Relaxed structures from a DFT study of interstitial O near the interface of amorphous Al2O3 on amorphous InGa3Zn2O8

They can include metastable forms and reference structures, such as a clean host or a free molecule. Learned potentials proposed many of the starting structures, and made any amorphous part.

A periodic cell (Al52Ga30In10O159Zn20, charge +1, net moment 1 μB), relaxed in HSE06:
271
Lattice="11 0 0 0 11 0 0 0 25.3497" pbc="T T T"
O 8.03 9.509 0.03
Ga 8.36 3.892 0.182
O 0.342 9.892 0.244
O 5.448 6.977 0.337
In 2.49 3.84 0.39
Zn 3.597 0.675 0.685
Ga 9.7 9.094 0.916
Zn 7.984 0.896 1.049
Ga 5.455 5.104 0.981
Ga 3.338 7.24 1.014
O 5.763 3.177 1.209
O 3.605 5.387 1.204
O 8.94 5.372 1.201
O 1.476 7.694 1.195
O 7.291 8.857 1.16
In 10.946 6.16 1.261
O 8.936 2.707 1.548
O 0.342 0.957 1.737
O 2.954 2.284 1.688
Zn 10.932 2.828 1.665
O 3.297 10.1 1.733
Zn 1.456 9.707 1.889
O 9.062 10.546 2.091
O 6.433 0.443 2.183
O 9.851 7.797 2.307
O 0.646 4.442 2.357
Ga 5.984 2.116 2.668
O 3.993 7.765 2.708
O 5.954 5.586 2.752
Zn 8.26 6.337 2.79
Ga 10.316 0.352 3.196
Zn 8.759 3.578 3.275
In 7.303 9.898 3.325
Ga 3.839 9.841 3.445
Ga 2.798 2.013 3.475
Ga 5.617 7.33 3.527
O 7.337 7.844 3.533
O 0.388 9.816 3.589
O 7.253 2.503 3.949
O 4.611 2.57 3.875
Zn 4.749 4.623 3.909
O 0.921 6.714 3.853
Ga 10.685 8.062 3.955
O 2.891 0.339 4.132
Ga 1.203 4.797 4.075
O 9.958 1.857 4.247
O 8.746 5.153 4.288
Zn 2.787 7.096 4.28
O 5.429 9.581 4.295
O 1.691 2.914 4.579
O 3.037 5.168 4.606
O 8.622 10.659 4.848
O 2.936 8.89 4.977
Zn 1.616 10.332 5.127
Ga 8.239 1.481 5.182
O 4.982 7.134 5.255
Ga 5.453 2.468 5.575
O 5.884 4.277 5.613
O 10.025 8.03 5.635
O 0.459 4.687 5.805
Zn 10.65 2.89 5.884
O 6.574 1.099 6.041
Ga 4.546 8.804 6.008
In 7.816 4.933 6.159
O 8.695 2.818 6.487
In 2.369 3.849 6.508
Zn 4.77 5.761 6.544
Zn 10.715 6.334 6.586
O 4.025 2.47 6.741
In 9.05 9.57 6.652
O 0.554 10.328 6.671
O 4.492 10.417 6.959
O 7.046 9.161 7.207
O 0.931 2.459 7.444
O 9.143 5.713 7.447
Ga 6.261 10.809 7.374
O 1.242 7.114 7.491
O 3.435 5.109 7.72
O 6.291 5.939 7.735
Zn 1.498 0.592 7.786
O 4.183 8.044 7.835
Ga 0.794 8.806 7.779
O 8.834 0.259 8.033
Ga 4.435 1.964 8.449
In 8.063 2.203 8.5
O 10.056 8.937 8.497
O 6.12 1.2 8.653
Zn 2.79 6.702 8.684
Ga 3.839 9.799 8.678
In 6.156 7.817 8.793
O 3.167 0.761 8.9
O 2.002 9.587 8.881
Ga 5.593 4.827 9.124
Ga 0.396 2.734 9.23
O 7.209 3.961 9.236
Zn 8.841 5.113 9.236
O 9.681 3.209 9.517
O 5.492 9.74 9.583
O 0.262 0.865 9.687
O 4.511 3.338 9.656
Ga 9.614 10.895 9.722
O 1.623 3.96 9.847
Ga 9.483 7.934 9.936
O 4.907 6.295 10.023
O 7.768 7.34 9.992
O 10.083 6.259 10.329
Zn 1.931 0.08 10.385
Zn 6.313 0.262 10.544
O 8.243 0.992 10.525
O 2.107 6.939 10.627
Ga 3.097 3.378 10.837
O 9.811 9.484 11.002
In 0.744 5.428 11.166
O 2.997 9.81 11.322
O 2.462 1.783 11.537
In 9.149 2.58 11.654
Zn 7.857 6.316 11.759
Ga 4.467 6.373 11.81
Ga 2.216 8.293 11.906
O 10.986 3.547 11.982
O 5.353 1.027 12.059
O 3.575 4.679 12.061
O 8.252 4.463 12.166
Zn 3.711 0.155 12.524
O 6.106 6.907 12.455
O 10.33 1.113 12.844
Ga 1.112 1.575 12.838
Ga 9.881 9.109 12.851
O 3.511 7.481 12.99
O 8.529 7.849 12.972
O 0.658 8.334 13.007
O 0.626 5.653 13.28
Ga 6.214 1.863 13.412
O 2.011 0.092 13.52
O 8.057 2.111 13.612
Ga 6.778 8.251 13.562
O 6.024 3.673 13.68
Al 0.069 4.059 13.693
Zn 4.15 4.144 13.788
Al 7.854 4.089 13.844
O 6.594 10.043 13.796
O 1.313 2.879 14.087
Al 0.73 7.057 14.28
O 9.747 10.036 14.434
Ga 9.478 0.955 14.587
O 9.574 4.031 14.616
O 7.538 5.604 14.812
Al 3.769 7.503 14.836
O 4.249 5.716 15.03
O 5.552 1.37 15.12
O 5.812 7.624 15.108
O 3.404 9.309 15.089
Al 2.047 10.487 15.15
O 2.123 6.781 15.265
O 10.369 7.29 15.34
Al 6.518 10.856 15.325
O 3.34 3.438 15.51
Al 5.92 5.8 15.633
Al 8.81 6.502 15.749
O 8.111 0.386 15.915
O 10.584 1.91 15.901
Al 1.49 2.521 15.858
Al 2.6 5.131 15.895
Al 9.998 9.006 15.935
O 2.336 0.969 16.049
O 0.724 9.668 16.042
O 0.906 4.286 16.146
O 8.318 8.229 16.092
Al 4.846 2.709 16.169
Al 9.904 3.578 16.406
O 5.881 4.135 16.488
O 5.79 9.822 16.528
Al 6.643 8.228 16.732
Al 4.122 9.377 16.721
O 9.075 5.192 16.949
O 8.188 2.886 16.959
O 4.12 7.667 17.004
O 6.771 6.386 17.18
Al 7.405 4.429 17.363
Al 8.088 1.228 17.476
O 2.735 5.325 17.634
O 2.977 10.209 17.648
O 4.41 1.954 17.66
O 1.648 2.531 17.818
Al 1.219 9.632 17.771
Al 2.785 1.034 17.919
O 10.291 9.123 18.113
O 10.413 3.467 18.231
Al 1.279 4.352 18.228
Al 2.97 6.998 18.153
O 1.505 7.971 18.235
O 6.652 0.649 18.33
O 9.47 0.819 18.502
O 6.944 8.555 18.458
O 0.999 0.199 18.614
Al 0.038 1.81 18.569
O 0.232 5.744 18.6
Al 9.578 5.069 18.949
Al 7.361 6.854 18.921
Al 10.857 7.449 18.945
O 7.608 4.791 19.089
O 9.101 6.876 19.083
Al 5.239 1.582 19.204
Al 6.495 10.098 19.349
Al 9.564 10.247 19.352
O 3.516 0.95 19.669
O 4.866 9.376 19.699
O 3.573 6.836 19.785
O 1.998 4.255 20.037
O 6.027 2.957 20.139
O 6.076 6.467 20.091
O 8.056 10.056 20.231
O 0.58 1.886 20.283
Al 1.094 0.141 20.492
Al 6.262 4.734 20.511
O 5.835 0.501 20.619
Al 5.02 7.845 20.649
O 2.237 9.746 20.623
O 9.875 4.713 20.678
O 0.284 7.518 20.667
Al 3.903 10.507 20.677
Al 3.028 5.51 20.79
O 10.541 10.323 20.786
Al 1.417 3.061 21.217
Al 6.656 1.863 21.468
O 4.475 4.693 21.461
Al 0.137 5.844 21.505
Al 1.828 8.141 21.522
O 6.345 8.53 21.71
O 1.889 6.253 21.905
O 3.701 8.143 21.918
Al 7.689 9.562 21.892
O 8.334 2.358 21.976
O 7.277 4.903 22.044
Al 8.971 4.218 22.136
O 2.786 2.454 22.243
O 1.114 0.378 22.297
O 0.523 3.993 22.385
O 4.031 10.926 22.49
Al 10.729 10.169 22.591
Al 4.214 3.408 22.654
O 9.185 9.072 22.731
O 5.701 2.472 22.835
O 9.888 6.058 22.753
O 7.199 0.095 22.857
Al 2.592 0.828 23.034
O 0.902 8.803 23.033
Al 8.507 1.325 23.439
Al 6.714 5.749 23.485
Al 9.353 7.488 23.533
Al 4.268 8.016 23.531
O 5.101 6.445 23.6
Al 5.488 10.857 23.552
O 10.026 0.482 23.887
O 9.339 3.829 23.93
Al 0.098 3.999 24.051
O 7.685 7.113 24.06
O 5.455 9.195 24.187
O 4.116 3.55 24.414
O 2.173 0.601 24.692
Al 5.757 2.611 24.747
O 2.939 8.007 24.665
O 7.59 1.993 24.813
O 6.683 4.557 24.828
Al 1.129 8.365 24.769
O 5.128 0.927 24.886
O 0.969 5.162 25.026
O 10.347 7.696 24.992
Al 6.627 8.176 25.026
O 0.55 2.611 25.07
Al 0.464 0.758 25.2

A periodic cell (Al52Ga30In10O159Zn20, charge -1, net moment 1 μB), relaxed in HSE06:
271
Lattice="11 0 0 0 11 0 0 0 25.3497" pbc="T T T"
Al 6.694 8.22 0.041
O 7.936 9.502 0.1
Ga 8.354 3.973 0.238
O 5.391 6.941 0.329
O 0.299 9.908 0.268
In 2.391 3.832 0.389
Zn 3.504 0.755 0.606
Zn 7.493 0.327 0.817
Ga 9.603 9.143 0.871
Ga 5.392 5.065 0.99
Ga 3.246 7.181 0.962
O 5.699 3.146 1.207
O 3.545 5.348 1.16
O 8.885 5.5 1.197
O 1.424 7.702 1.158
In 10.899 6.204 1.313
O 8.935 2.857 1.562
O 3.34 10.13 1.628
O 0.26 0.973 1.735
O 2.908 2.294 1.689
Zn 10.87 2.844 1.735
Zn 1.504 9.627 1.904
O 6.86 8.113 2.12
O 9.814 7.868 2.237
O 8.902 10.595 2.162
O 6.043 0.368 2.34
O 0.693 4.455 2.355
Ga 6.01 2.184 2.697
O 5.898 5.598 2.729
O 3.764 7.704 2.667
Zn 8.214 6.603 2.765
Ga 4.472 10.455 2.998
Ga 10.238 0.395 3.212
Zn 8.688 3.785 3.208
Ga 5.482 7.421 3.208
Ga 2.86 2.128 3.486
O 0.373 9.846 3.548
In 7.566 9.673 3.563
O 0.768 6.75 3.788
O 7.332 2.538 3.856
O 4.638 2.709 3.902
O 3.255 0.415 4.035
Zn 4.791 4.777 4.069
Ga 1.196 4.859 4.083
Ga 10.493 8.106 4.073
O 5.506 9.465 4.147
O 10.018 1.973 4.215
O 8.579 5.341 4.228
Zn 2.631 7.223 4.215
O 1.762 2.967 4.623
O 8.663 8.215 4.578
O 3.007 5.303 4.699
Zn 1.857 10.344 4.773
O 8.738 10.834 4.933
O 5.255 7.17 5.047
Ga 8.278 1.626 5.184
O 2.825 8.707 5.444
Ga 5.342 2.497 5.657
O 5.855 4.265 5.712
Zn 10.744 2.884 5.844
O 0.456 4.736 5.805
Ga 4.707 8.826 5.883
O 6.577 1.21 5.99
O 10.845 8.283 5.985
In 7.81 5.061 6.152
O 8.733 2.969 6.46
Zn 4.826 6.061 6.527
In 9.091 9.346 6.529
O 1.142 10.591 6.505
In 2.385 4.114 6.594
O 3.862 2.368 6.804
Zn 10.87 6.338 6.83
O 4.716 10.435 6.878
Ga 1.494 8.715 6.961
O 7.086 9.116 7.104
Zn 2.172 0.971 7.19
Ga 6.543 10.88 7.342
O 1.019 2.578 7.421
O 9.161 5.893 7.429
O 1.57 6.898 7.468
O 6.409 5.997 7.659
O 4.447 7.979 7.656
O 3.758 5.081 7.789
O 8.539 0.327 7.864
Ga 4.45 1.925 8.545
In 8.041 2.303 8.451
Ga 4.019 9.78 8.531
O 2.26 9.199 8.623
O 9.829 9.16 8.554
O 6.123 1.215 8.659
In 6.315 7.829 8.742
Zn 2.964 6.833 8.811
O 3.216 0.631 8.873
Ga 5.456 4.853 8.949
Ga 0.385 2.632 9.185
O 7.133 4.028 9.16
Zn 8.777 5.21 9.2
O 9.674 3.224 9.476
Ga 9.517 10.804 9.517
O 0.137 0.807 9.648
O 5.561 9.674 9.599
O 4.5 3.309 9.713
O 1.601 3.908 9.822
Zn 1.654 10.646 9.842
O 4.854 6.344 9.936
Ga 9.543 7.955 9.914
O 7.847 7.213 9.995
O 10.228 6.287 10.175
Zn 6.348 0.239 10.516
O 8.246 0.935 10.466
O 2.248 6.866 10.781
Ga 3.062 3.369 10.851
In 0.755 5.383 11.141
O 9.802 9.441 11.054
O 2.723 9.82 11.2
O 2.449 1.814 11.574
In 9.131 2.519 11.598
Ga 4.306 6.424 11.718
Zn 7.745 6.266 11.769
O 10.943 3.519 11.95
O 5.319 0.971 12.006
Ga 2.142 8.319 11.98
O 3.523 4.696 12.06
Zn 3.544 0.222 12.237
O 8.219 4.42 12.156
O 5.99 6.905 12.399
Ga 1.079 1.521 12.806
O 10.282 1.119 12.871
Ga 9.803 9.052 12.855
O 3.486 7.548 13.03
O 8.45 7.779 13.015
O 0.593 8.282 13.056
O 0.576 5.599 13.277
Ga 6.142 1.803 13.383
O 1.968 0.046 13.505
Ga 6.687 8.217 13.533
O 7.991 2.064 13.593
O 5.971 3.619 13.676
Al 0.005 4.002 13.657
Al 7.805 4.025 13.827
Zn 4.121 4.151 13.767
O 6.563 10.008 13.8
O 1.235 2.827 14.091
Al 0.679 6.991 14.291
O 9.691 9.998 14.437
Ga 9.429 0.926 14.582
O 9.525 3.98 14.616
O 7.485 5.551 14.807
Al 3.722 7.483 14.847
O 4.205 5.693 15.044
O 5.505 1.336 15.117
O 5.771 7.592 15.114
O 3.347 9.274 15.135
Al 2.008 10.464 15.132
O 2.079 6.738 15.274
Al 6.47 10.826 15.321
O 10.325 7.243 15.353
O 3.295 3.411 15.502
Al 5.877 5.767 15.636
Al 8.756 6.466 15.736
O 8.061 0.361 15.919
O 10.53 1.875 15.935
Al 1.435 2.487 15.855
Al 2.562 5.094 15.907
Al 9.959 8.968 15.922
O 0.679 9.646 16.048
O 2.289 0.936 16.058
O 8.28 8.192 16.108
Al 4.8 2.676 16.158
O 0.867 4.253 16.175
Al 9.856 3.549 16.413
O 5.834 4.103 16.495
O 5.747 9.794 16.533
Al 6.601 8.199 16.734
Al 4.078 9.35 16.747
O 9.021 5.163 16.948
O 8.138 2.858 16.979
O 4.091 7.641 17.041
O 6.722 6.355 17.186
Al 7.355 4.403 17.375
Al 8.045 1.196 17.48
O 2.696 5.3 17.649
O 4.374 1.932 17.665
O 2.942 10.186 17.681
O 1.606 2.504 17.828
Al 1.178 9.607 17.774
Al 2.744 1.011 17.927
O 10.254 9.094 18.138
O 10.362 3.443 18.244
Al 1.229 4.328 18.23
Al 2.932 6.971 18.178
O 1.466 7.944 18.241
O 6.61 0.621 18.345
O 9.421 0.786 18.514
O 6.902 8.528 18.461
O 0.958 0.176 18.616
Al 10.992 1.783 18.569
O 0.18 5.722 18.601
Al 7.311 6.823 18.931
Al 9.531 5.046 18.968
Al 10.817 7.426 18.962
O 7.554 4.776 19.103
O 9.054 6.851 19.099
Al 5.201 1.569 19.219
Al 6.453 10.069 19.357
Al 9.515 10.215 19.369
O 3.478 0.931 19.681
O 4.836 9.342 19.73
O 3.515 6.821 19.822
O 1.938 4.242 20.052
O 6.03 6.455 20.115
O 5.994 2.931 20.172
O 0.535 1.869 20.28
O 8.004 10.018 20.251
Al 1.061 0.118 20.488
O 5.779 0.475 20.628
Al 6.205 4.719 20.561
O 2.218 9.726 20.637
O 9.819 4.698 20.701
O 0.255 7.494 20.681
Al 4.974 7.823 20.701
Al 3.883 10.494 20.7
Al 2.969 5.488 20.819
O 10.505 10.305 20.786
Al 1.355 3.045 21.232
Al 6.612 1.817 21.51
O 4.42 4.663 21.465
Al 0.077 5.838 21.543
Al 1.81 8.127 21.559
O 6.285 8.515 21.78
O 1.838 6.235 21.94
Al 7.643 9.54 21.929
O 8.278 2.35 22.016
O 3.684 8.123 21.978
O 7.217 4.926 22.093
O 2.746 2.441 22.234
Al 8.903 4.231 22.171
O 1.077 0.373 22.275
O 0.47 3.986 22.407
O 4.006 10.901 22.528
Al 10.685 10.163 22.596
Al 4.172 3.391 22.681
O 9.15 9.044 22.715
O 9.791 6.05 22.765
O 7.144 0.087 22.851
O 5.663 2.464 22.861
Al 2.547 0.814 23.02
O 0.88 8.823 23.027
Al 8.471 1.322 23.489
Al 6.678 5.782 23.565
O 5.03 6.364 23.608
Al 9.265 7.484 23.578
Al 4.311 7.982 23.597
Al 5.462 10.768 23.598
O 10.001 0.475 23.869
O 9.274 3.799 23.952
Al 0.033 3.994 24.076
O 7.631 7.125 24.206
O 5.471 9.15 24.339
O 4.054 3.48 24.438
O 2.898 7.993 24.642
O 2.096 0.61 24.665
Al 5.75 2.58 24.764
O 6.657 4.516 24.849
Al 1.072 8.377 24.762
O 5.143 0.87 24.925
O 7.532 1.859 24.893
O 0.881 5.182 25.035
O 10.323 7.722 24.957
O 0.52 2.619 25.082
Al 0.396 0.763 25.232

A periodic cell (Al52Ga30In10O158Zn20), relaxed in r2SCAN:
270
Lattice="11 0 0 0 11 0 0 0 25.3497" pbc="T T T"
O 0.281 9.939 0.237
Ga 8.345 3.969 0.286
O 7.799 9.455 0.257
Zn 3.51 0.754 0.549
In 2.483 3.946 0.478
Zn 7.374 0.364 0.782
Ga 9.586 9.162 0.79
Ga 5.594 5.368 1.012
Ga 3.212 7.308 1.021
O 5.786 7.297 0.976
O 3.729 5.508 1.109
O 1.383 7.728 1.147
O 5.795 3.326 1.251
O 8.82 5.503 1.33
In 10.861 6.229 1.357
O 3.29 10.054 1.478
O 8.998 2.83 1.589
Zn 10.927 2.867 1.645
O 0.37 0.993 1.739
O 3.002 2.286 1.679
Zn 1.448 9.626 1.933
O 8.899 10.691 2.122
O 9.856 7.972 2.162
O 5.952 0.436 2.271
O 0.84 4.415 2.294
Ga 5.964 2.226 2.663
O 3.528 7.689 2.821
Ga 4.451 10.36 2.828
O 5.963 5.708 2.972
Zn 8.116 6.218 3.047
Ga 10.31 0.399 3.145
Zn 8.815 3.507 3.351
Ga 5.25 7.401 3.367
Ga 2.831 1.964 3.461
O 5.693 9.181 3.497
In 7.668 9.656 3.47
O 0.324 9.827 3.562
O 0.56 6.607 3.786
O 7.249 2.437 3.928
O 4.578 2.662 3.893
O 3.223 0.215 3.986
Zn 4.661 4.675 3.981
Ga 10.291 8.01 4.027
Ga 1.146 4.72 4.09
O 8.314 7.833 4.162
O 9.945 1.865 4.262
Zn 2.366 7.179 4.311
O 8.736 5.015 4.446
O 1.722 2.814 4.596
O 2.937 5.237 4.678
Zn 1.737 10.316 4.898
O 8.665 10.661 4.99
Ga 8.214 1.459 5.212
O 4.919 7.325 5.247
Ga 5.406 2.446 5.592
O 2.4 8.6 5.636
O 5.837 4.25 5.659
O 0.463 4.592 5.848
O 6.479 1.002 5.941
Zn 10.666 2.758 5.938
O 10.451 8.147 5.908
In 7.781 4.885 6.323
Ga 4.114 8.604 6.31
Zn 4.785 5.839 6.432
O 8.679 2.766 6.512
O 0.643 10.537 6.462
In 2.391 3.847 6.568
Zn 10.765 6.22 6.719
O 3.978 2.375 6.771
In 9.106 9.558 6.755
O 4.427 10.289 6.976
Ga 0.943 8.756 7.265
O 7.1 9.153 7.292
Ga 6.194 10.73 7.297
O 0.972 2.416 7.483
O 9.151 5.748 7.533
Zn 1.732 0.55 7.621
O 6.282 6.043 7.642
O 1.217 6.985 7.696
O 3.62 5.067 7.765
O 8.915 0.296 8.019
O 4.125 7.967 8.081
Ga 4.471 1.912 8.493
In 8.062 2.152 8.531
O 10.185 9.036 8.532
O 6.13 1.106 8.604
O 1.945 9.621 8.626
Zn 2.769 6.625 8.787
In 6.217 7.808 8.848
O 7.142 3.978 8.925
Ga 5.464 4.822 8.941
Ga 3.796 9.749 8.907
O 3.212 0.714 8.973
Ga 0.382 2.693 9.24
Zn 8.809 5.107 9.306
O 9.665 3.23 9.546
O 4.548 3.288 9.688
O 5.507 9.68 9.686
Ga 9.65 10.803 9.681
O 1.636 3.93 9.828
O 0.179 0.913 9.871
Ga 9.627 7.9 9.866
O 4.978 6.242 10.025
O 7.879 7.312 9.973
Zn 1.762 10.959 10.256
O 10.13 6.221 10.374
Zn 6.381 0.198 10.542
O 8.243 0.943 10.517
O 2.181 6.86 10.698
Ga 3.107 3.332 10.829
O 9.845 9.436 11.022
O 2.976 9.754 11.108
In 0.771 5.353 11.212
O 2.478 1.729 11.49
In 9.193 2.527 11.661
Zn 7.904 6.316 11.732
Ga 4.472 6.347 11.786
Ga 2.223 8.279 11.899
O 5.347 1.004 11.998
O 0.024 3.494 12.07
O 8.23 4.433 12.095
O 3.541 4.662 12.054
Zn 3.658 0.18 12.338
O 6.128 6.889 12.422
Ga 1.081 1.522 12.74
O 10.308 1.027 12.843
Ga 9.881 9.098 12.853
O 3.56 7.522 12.968
O 8.554 7.799 13.016
O 0.679 8.329 13.005
O 0.676 5.63 13.309
Ga 6.194 1.843 13.362
O 2.006 10.994 13.403
Ga 6.785 8.231 13.535
O 8.04 2.09 13.588
O 6.005 3.658 13.64
Al 0.178 4.036 13.843
Zn 4.127 4.107 13.764
Al 7.847 4.074 13.788
O 6.618 10.028 13.758
O 1.387 2.743 14.031
Al 0.744 7.059 14.279
O 9.734 10.006 14.453
Ga 9.473 0.924 14.582
O 9.55 4.002 14.579
O 7.524 5.589 14.773
Al 3.792 7.515 14.804
O 4.236 5.707 14.99
O 5.542 1.357 15.088
O 5.801 7.617 15.086
O 3.428 9.312 15.081
Al 2.061 10.471 15.068
O 2.144 6.826 15.265
O 10.387 7.278 15.346
Al 6.51 10.844 15.285
O 3.336 3.432 15.502
Al 5.908 5.789 15.599
Al 8.815 6.493 15.685
Al 1.533 2.506 15.801
O 0.871 4.298 15.838
Al 2.575 5.141 15.838
O 8.093 0.385 15.901
O 10.582 1.903 15.905
O 2.352 0.939 16.006
Al 10.004 8.991 15.957
O 0.75 9.659 16.002
Al 4.849 2.697 16.138
O 8.309 8.204 16.075
Al 9.862 3.574 16.364
O 5.87 4.128 16.459
O 5.797 9.817 16.505
Al 6.639 8.217 16.717
Al 4.128 9.376 16.718
O 9.054 5.199 16.917
O 8.168 2.892 16.956
O 4.129 7.665 17.016
O 6.735 6.376 17.169
Al 7.381 4.446 17.35
Al 8.054 1.23 17.458
O 4.411 1.962 17.642
O 2.664 5.315 17.59
O 1.657 2.583 17.739
Al 1.245 9.648 17.726
O 3 10.215 17.66
Al 2.79 1.043 17.886
Al 2.95 6.99 18.132
O 10.269 9.139 18.052
O 10.432 3.497 18.171
O 1.493 7.984 18.209
O 6.626 0.653 18.324
Al 1.286 4.353 18.324
O 6.94 8.562 18.445
O 1.002 0.232 18.541
O 9.453 0.83 18.465
Al 0.021 1.818 18.478
O 0.22 5.757 18.573
Al 9.56 5.084 18.928
Al 7.34 6.855 18.913
Al 10.846 7.465 18.917
O 7.597 4.81 19.077
O 9.089 6.894 19.065
Al 5.229 1.605 19.206
Al 6.472 10.098 19.339
Al 9.534 10.255 19.312
O 3.492 0.983 19.655
O 4.838 9.387 19.675
O 3.536 6.828 19.774
O 6.029 2.967 20.143
O 1.96 4.275 20.066
O 6.05 6.483 20.086
O 0.562 1.927 20.199
O 8.036 10.095 20.213
Al 1.078 0.177 20.429
Al 6.235 4.749 20.53
O 5.804 0.516 20.625
O 0.277 7.539 20.641
Al 4.993 7.863 20.649
O 2.22 9.782 20.59
O 9.869 4.714 20.653
O 10.537 10.333 20.723
Al 3.893 10.533 20.664
Al 3.009 5.529 20.822
Al 1.346 3.065 21.235
O 4.448 4.683 21.443
Al 6.636 1.878 21.501
Al 0.107 5.872 21.492
Al 1.813 8.184 21.514
O 6.32 8.586 21.677
O 1.853 6.271 21.924
O 3.674 8.178 21.906
Al 7.663 9.612 21.881
O 8.313 2.394 22.024
O 7.258 4.935 22.044
O 1.064 0.457 22.222
O 2.753 2.496 22.223
Al 8.963 4.278 22.165
O 0.449 3.996 22.41
Al 10.7 10.221 22.549
O 3.999 10.969 22.485
Al 4.181 3.439 22.684
O 9.816 6.077 22.699
O 9.165 9.111 22.685
O 7.162 0.128 22.868
O 5.686 2.522 22.863
Al 2.541 0.867 22.981
O 0.894 8.877 22.996
Al 8.482 1.378 23.5
Al 6.649 5.813 23.468
Al 9.292 7.516 23.486
Al 4.253 7.947 23.525
O 5.088 6.455 23.645
Al 5.444 10.834 23.551
O 10.005 0.509 23.864
O 9.297 3.878 23.998
Al 0.069 4.019 24.099
O 7.647 7.167 24.053
O 5.405 9.182 24.208
O 4.056 3.493 24.449
O 2.106 0.6 24.62
O 2.893 8.005 24.641
Al 1.062 8.403 24.738
Al 5.746 2.681 24.789
O 5.192 0.915 24.928
O 7.545 1.95 24.911
O 6.689 4.635 24.852
O 10.301 7.745 24.902
O 0.555 2.625 25.069
O 0.902 5.219 25.069
Al 6.633 8.228 25.09
Al 0.421 0.776 25.203
